Relaxed structures from a DFT study of CH2CCH2 adsorbed on Al/Ir-terminated IrAl(110)

They can include metastable forms and reference structures, such as a clean host or a free molecule. Learned potentials proposed many of the starting structures, and made any amorphous part.

A slab (Al32C3H4Ir32), relaxed in rev-vdW-DF2 with the first 32 atoms held:
71
Lattice="10.4141 0 0 -3.4714 9.8185 0 0 0 22.5" pbc="T T F"
Ir 0.868 1.227 6
Al 3.471 1.227 6
Ir 6.075 1.227 6
Al 8.678 1.227 6
Al 0 3.682 6
Ir 2.603 3.682 6
Al 5.207 3.682 6
Ir 7.81 3.682 6
Ir -0.868 6.136 6
Al 1.736 6.136 6
Ir 4.339 6.136 6
Al 6.943 6.136 6
Al -1.736 8.591 6
Ir 0.868 8.591 6
Al 3.471 8.591 6
Ir 6.075 8.591 6
Al 0 0 8.126
Ir 2.603 0 8.126
Al 5.207 0 8.126
Ir 7.81 0 8.126
Ir -0.868 2.455 8.126
Al 1.736 2.455 8.126
Ir 4.339 2.455 8.126
Al 6.943 2.455 8.126
Al -1.736 4.909 8.126
Ir 0.868 4.909 8.126
Al 3.471 4.909 8.126
Ir 6.075 4.909 8.126
Ir -2.603 7.364 8.126
Al 0 7.364 8.126
Ir 2.603 7.364 8.126
Al 5.207 7.364 8.126
Ir 0.849 1.248 10.199
Al 3.469 1.224 10.239
Ir 6.107 1.224 10.235
Ir 2.6 3.688 10.193
Ir 7.824 3.653 10.235
Ir -0.864 6.134 10.191
Ir 4.333 6.138 10.193
Al 6.945 6.14 10.239
Ir 0.871 8.588 10.191
Ir 6.05 8.602 10.198
Al 8.679 1.226 10.341
Al 0.008 3.689 10.293
Al 5.207 3.682 10.286
Al 1.737 6.136 10.256
Al -1.741 8.595 10.274
Al 3.467 8.581 10.292
Ir 2.633 0.012 12.263
Ir 4.284 2.416 12.258
Ir 0.892 4.948 12.278
Ir 6.093 4.975 12.258
Ir 2.575 7.328 12.278
Ir 7.809 7.332 12.263
Ir -0.76 2.412 12.384
Al -1.71 4.898 12.441
Ir 4.415 9.731 12.383
Al 1.755 9.798 12.441
Al 1.744 2.465 12.538
Al 3.499 4.89 12.507
Al -0.019 7.377 12.523
Al 5.2 7.354 12.538
Al -3.396 9.765 12.455
Al 6.757 2.587 12.675
C 7.866 1.81 14.127
C 7.628 0.431 14.486
C 9.083 2.495 14.49
H 6.606 0.198 14.808
H 8.964 3.538 14.806
H -0.624 1.96 15.142
H 4.899 9.763 15.137

A slab (Al32C3H4Ir32), relaxed in rev-vdW-DF2 with the first 32 atoms held:
71
Lattice="10.4141 0 0 -3.4714 9.8185 0 0 0 22.5" pbc="T T F"
Ir 0.868 1.227 6
Al 3.471 1.227 6
Ir 6.075 1.227 6
Al 8.678 1.227 6
Al 0 3.682 6
Ir 2.603 3.682 6
Al 5.207 3.682 6
Ir 7.81 3.682 6
Ir -0.868 6.136 6
Al 1.736 6.136 6
Ir 4.339 6.136 6
Al 6.943 6.136 6
Al -1.736 8.591 6
Ir 0.868 8.591 6
Al 3.471 8.591 6
Ir 6.075 8.591 6
Al 0 0 8.126
Ir 2.603 0 8.126
Al 5.207 0 8.126
Ir 7.81 0 8.126
Ir -0.868 2.455 8.126
Al 1.736 2.455 8.126
Ir 4.339 2.455 8.126
Al 6.943 2.455 8.126
Al -1.736 4.909 8.126
Ir 0.868 4.909 8.126
Al 3.471 4.909 8.126
Ir 6.075 4.909 8.126
Ir -2.603 7.364 8.126
Al 0 7.364 8.126
Ir 2.603 7.364 8.126
Al 5.207 7.364 8.126
Ir 0.871 1.226 10.2
Ir 6.063 1.243 10.226
Ir 2.622 3.649 10.211
Ir 7.78 3.701 10.218
Ir -0.87 6.14 10.199
Ir 4.364 6.125 10.197
Ir 0.861 8.592 10.193
Al 3.469 8.584 10.246
Ir 6.079 8.592 10.196
Al 3.469 1.223 10.301
Al 8.681 1.236 10.282
Al -0.003 3.684 10.254
Al 5.201 3.675 10.301
Al 1.738 6.131 10.276
Al 6.956 6.159 10.284
Al -1.735 8.597 10.263
Ir -0.838 2.484 12.271
Ir 0.837 4.897 12.272
Ir -2.582 7.397 12.282
Ir 2.613 7.385 12.265
Ir -0.888 9.8 12.288
Ir 4.327 9.768 12.257
Al 5.164 -0.001 12.432
Ir 4.364 2.551 12.415
Ir 6.032 4.903 12.364
Al 3.395 4.957 12.441
Al 10.392 0.022 12.511
Al 8.648 4.919 12.504
Al 0.02 7.35 12.529
Al 5.219 7.345 12.515
Al 7.048 2.386 12.592
Al 1.766 2.456 12.552
C 5.471 2.891 14.173
C 5.649 4.344 14.43
H 6.252 0.931 14.732
C 6.307 2.017 14.843
H 4.735 4.824 14.809
H 6.488 4.587 15.099
H 6.941 2.374 15.663

A slab (Al32C3H4Ir32), relaxed in rev-vdW-DF2 with the first 32 atoms held:
71
Lattice="10.4141 0 0 -3.4714 9.8185 0 0 0 22.5" pbc="T T F"
Ir 0.868 1.227 6
Al 3.471 1.227 6
Ir 6.075 1.227 6
Al 8.678 1.227 6
Al 0 3.682 6
Ir 2.603 3.682 6
Al 5.207 3.682 6
Ir 7.81 3.682 6
Ir -0.868 6.136 6
Al 1.736 6.136 6
Ir 4.339 6.136 6
Al 6.943 6.136 6
Al -1.736 8.591 6
Ir 0.868 8.591 6
Al 3.471 8.591 6
Ir 6.075 8.591 6
Al 0 0 8.126
Ir 2.603 0 8.126
Al 5.207 0 8.126
Ir 7.81 0 8.126
Ir -0.868 2.455 8.126
Al 1.736 2.455 8.126
Ir 4.339 2.455 8.126
Al 6.943 2.455 8.126
Al -1.736 4.909 8.126
Ir 0.868 4.909 8.126
Al 3.471 4.909 8.126
Ir 6.075 4.909 8.126
Ir -2.603 7.364 8.126
Al 0 7.364 8.126
Ir 2.603 7.364 8.126
Al 5.207 7.364 8.126
Ir 0.875 1.221 10.196
Ir 6.068 1.233 10.196
Ir 2.613 3.678 10.198
Ir 7.772 3.698 10.226
Ir 4.371 6.106 10.22
Ir -0.9 6.167 10.22
Ir 0.858 8.595 10.198
Ir 6.113 8.575 10.226
Al 3.471 1.227 10.267
Al 8.678 1.227 10.251
Al 0.013 3.675 10.271
Al 5.196 3.675 10.3
Al 1.736 6.136 10.25
Al 6.943 6.137 10.312
Al -1.724 8.598 10.3
Al 3.458 8.598 10.271
Ir 2.616 0.026 12.294
Ir 7.831 0.02 12.265
Ir 4.327 2.429 12.294
Ir 9.526 2.434 12.265
Ir 0.918 4.923 12.268
Ir 2.553 7.35 12.268
Al -1.593 4.859 12.362
Al 5.064 7.414 12.362
Al 0.02 0.014 12.467
Al 6.923 2.44 12.467
Al 1.715 2.467 12.542
Al 3.461 4.895 12.543
Ir 6.033 5.008 12.497
Ir -2.561 7.265 12.497
Al 0.011 7.378 12.543
Al 1.756 9.806 12.541
C 6.943 6.137 14.04
H 7.886 4.194 14.531
C 6.963 4.794 14.506
C 6.924 7.479 14.506
H 6.003 8.081 14.532
H 6.293 4.558 15.339
H 7.596 7.715 15.339

A slab (Al32C3H4Ir32), relaxed in rev-vdW-DF2 with the first 32 atoms held:
71
Lattice="10.4141 0 0 -3.4714 9.8185 0 0 0 22.5" pbc="T T F"
Ir 0.868 1.227 6
Al 3.471 1.227 6
Ir 6.075 1.227 6
Al 8.678 1.227 6
Al 0 3.682 6
Ir 2.603 3.682 6
Al 5.207 3.682 6
Ir 7.81 3.682 6
Ir -0.868 6.136 6
Al 1.736 6.136 6
Ir 4.339 6.136 6
Al 6.943 6.136 6
Al -1.736 8.591 6
Ir 0.868 8.591 6
Al 3.471 8.591 6
Ir 6.075 8.591 6
Al 0 0 8.126
Ir 2.603 0 8.126
Al 5.207 0 8.126
Ir 7.81 0 8.126
Ir -0.868 2.455 8.126
Al 1.736 2.455 8.126
Ir 4.339 2.455 8.126
Al 6.943 2.455 8.126
Al -1.736 4.909 8.126
Ir 0.868 4.909 8.126
Al 3.471 4.909 8.126
Ir 6.075 4.909 8.126
Ir -2.603 7.364 8.126
Al 0 7.364 8.126
Ir 2.603 7.364 8.126
Al 5.207 7.364 8.126
Ir 0.871 1.227 10.194
Al 3.465 1.196 10.25
Ir 6.08 1.225 10.19
Al -0.014 3.679 10.249
Ir 2.602 3.682 10.21
Ir 7.768 3.717 10.222
Ir -0.868 6.14 10.204
Ir 4.359 6.115 10.227
Ir 0.899 8.563 10.214
Ir 6.084 8.601 10.189
Al 8.685 1.252 10.256
Al 5.191 3.677 10.297
Al 1.755 6.138 10.33
Al 6.953 6.15 10.296
Al -1.718 8.595 10.253
Al 3.479 8.59 10.266
Ir 7.84 0.052 12.246
Ir 4.329 2.347 12.242
Ir -0.868 2.475 12.268
Ir 0.798 4.858 12.277
Ir -2.574 7.428 12.275
Ir 2.666 7.454 12.335
Ir -0.869 9.792 12.276
Ir 6.082 4.884 12.378
Al 5.255 7.411 12.381
Al 0.015 0.046 12.545
Al 1.706 2.39 12.537
Al 6.953 2.449 12.482
Al 8.639 4.922 12.526
Al 0.045 7.352 12.516
Al 1.735 9.794 12.538
Al 3.304 4.721 12.562
C 4.511 5.454 13.94
C 3.991 6.862 14.104
C 5.658 4.919 14.574
H 4.697 7.585 14.585
H 3.111 6.866 14.765
H 5.658 3.877 14.899
H 6.3 5.582 15.169

A slab (Al32C3H4Ir32), relaxed in rev-vdW-DF2 with the first 32 atoms held:
71
Lattice="10.4141 0 0 -3.4714 9.8185 0 0 0 22.5" pbc="T T F"
Ir 0.868 1.227 6
Al 3.471 1.227 6
Ir 6.075 1.227 6
Al 8.678 1.227 6
Al 0 3.682 6
Ir 2.603 3.682 6
Al 5.207 3.682 6
Ir 7.81 3.682 6
Ir -0.868 6.136 6
Al 1.736 6.136 6
Ir 4.339 6.136 6
Al 6.943 6.136 6
Al -1.736 8.591 6
Ir 0.868 8.591 6
Al 3.471 8.591 6
Ir 6.075 8.591 6
Al 0 0 8.126
Ir 2.603 0 8.126
Al 5.207 0 8.126
Ir 7.81 0 8.126
Ir -0.868 2.455 8.126
Al 1.736 2.455 8.126
Ir 4.339 2.455 8.126
Al 6.943 2.455 8.126
Al -1.736 4.909 8.126
Ir 0.868 4.909 8.126
Al 3.471 4.909 8.126
Ir 6.075 4.909 8.126
Ir -2.603 7.364 8.126
Al 0 7.364 8.126
Ir 2.603 7.364 8.126
Al 5.207 7.364 8.126
Ir 0.861 1.225 10.21
Ir 6.077 1.227 10.197
Ir 2.613 3.697 10.182
Ir 7.86 3.655 10.226
Ir -0.864 6.135 10.205
Ir 4.338 6.137 10.195
Ir 0.823 8.62 10.228
Ir 6.067 8.58 10.193
Al 3.472 1.236 10.281
Al 8.682 1.222 10.288
Al 0.004 3.684 10.306
Al 5.234 3.694 10.259
Al 6.947 6.119 10.255
Al 1.731 6.155 10.26
Al -1.739 8.592 10.315
Al 3.445 8.577 10.26
Ir 4.39 2.497 12.254
Ir 6.103 4.91 12.274
Ir 0.903 4.958 12.282
Ir 7.785 7.297 12.28
Ir 2.578 7.359 12.279
Ir 4.27 9.788 12.253
Ir 2.592 0.095 12.358
Ir -0.841 2.386 12.378
Al 1.792 2.555 12.362
Al 6.872 9.657 12.431
Al 6.969 2.467 12.513
Al -1.704 4.862 12.539
Al 3.511 4.941 12.546
Al 5.165 7.318 12.526
Al -0.029 7.407 12.528
Al 1.702 9.815 12.532
C 0.073 1.331 14.013
C 1.58 1.144 14.125
H 2.062 2.096 14.45
H 8.632 0.58 14.822
H 1.869 0.427 14.909
C 9.724 0.561 14.85
H 6.718 9.758 15.626
